Relaxed point defects in LiGdCu4 (F-43m)

Each is one defect in a periodic cell, named by the atoms that it adds and removes. Nearby atoms may have rearranged, and its site needn't be the most stable one. Unless it was free, the lattice is the bulk crystal's, which may come from another functional.

One interstitial H atom (Cu48Gd12HLi12), relaxed in r2SCAN with the lattice free:
73
Lattice="-10.6725 10.692 0.06 7.1568 -14.2542 -7.152 7.0792 -14.2518 7.0697" pbc="T T T"
Cu 6.252 -13.348 -4.494
Cu 4.498 -11.601 -4.493
Cu 2.694 -9.801 -4.5
Cu 0.916 -8.064 -4.49
Cu -0.887 -6.25 -4.456
Cu -2.612 -4.468 -4.427
Li 3.586 -7.152 -3.591
Li 0.025 -3.586 -3.545
Li -3.531 -0.015 -3.54
Cu 6.256 -15.159 -2.684
Cu 2.688 -11.608 -2.687
Cu 4.494 -9.8 -2.698
Cu -0.875 -8.049 -2.667
Cu 0.946 -6.256 -2.7
Cu -2.622 -2.669 -2.634
Gd 5.366 -12.482 -1.815
Gd 1.816 -8.948 -1.83
Gd -1.718 -5.365 -1.737
Cu 9.783 -20.49 -0.973
Cu 2.702 -6.254 -0.962
Cu 0.958 -4.44 -0.962
Cu 8.041 -18.731 -0.949
Cu 6.237 -16.914 -0.944
Cu 4.482 -15.156 -0.93
Cu 2.673 -13.356 -0.93
Cu 0.919 -11.602 -0.925
Cu -0.886 -2.63 -0.897
Cu -2.641 -0.896 -0.892
Cu -4.443 0.898 -0.889
Cu -6.195 2.644 -0.885
Li 3.568 -10.71 -0.032
Li 0.005 -7.258 -0.014
H 0 -5.453 -0.009
Li -3.535 -3.579 0.023
Li -3.554 3.543 0.009
Li -7.128 7.097 0.025
Li -10.666 10.681 0.059
Cu 9.773 -22.295 0.826
Cu 6.216 -18.723 0.866
Cu 7.986 -16.932 0.883
Cu 2.668 -15.156 0.877
Cu 4.47 -13.353 0.869
Cu 0.905 -9.798 0.878
Cu 2.647 -8.044 0.856
Cu -0.946 -4.429 0.943
Cu 0.899 -2.636 0.892
Cu -4.453 -0.901 0.918
Cu -2.653 0.908 0.909
Cu -6.218 4.45 0.919
Gd 8.874 -19.641 1.726
Gd 5.339 -16.042 1.745
Gd 1.784 -12.48 1.749
Gd 1.732 -5.371 1.712
Gd -1.78 -1.772 1.79
Gd -5.338 1.774 1.789
Cu 6.204 -13.345 2.614
Cu 4.455 -11.595 2.616
Cu 2.652 -9.792 2.624
Cu 0.88 -8.047 2.625
Cu -0.939 -6.239 2.682
Cu -2.67 -4.456 2.672
Li 3.529 -7.145 3.506
Li -0.003 -3.575 3.545
Li -3.573 -0.008 3.575
Cu 6.2 -15.146 4.412
Cu 2.647 -11.6 4.426
Cu 4.444 -9.791 4.418
Cu -0.91 -8.04 4.443
Cu 0.887 -6.23 4.429
Cu -2.67 -2.649 4.471
Gd 5.32 -12.476 5.293
Gd 1.765 -8.921 5.3
Gd -1.792 -5.342 5.332
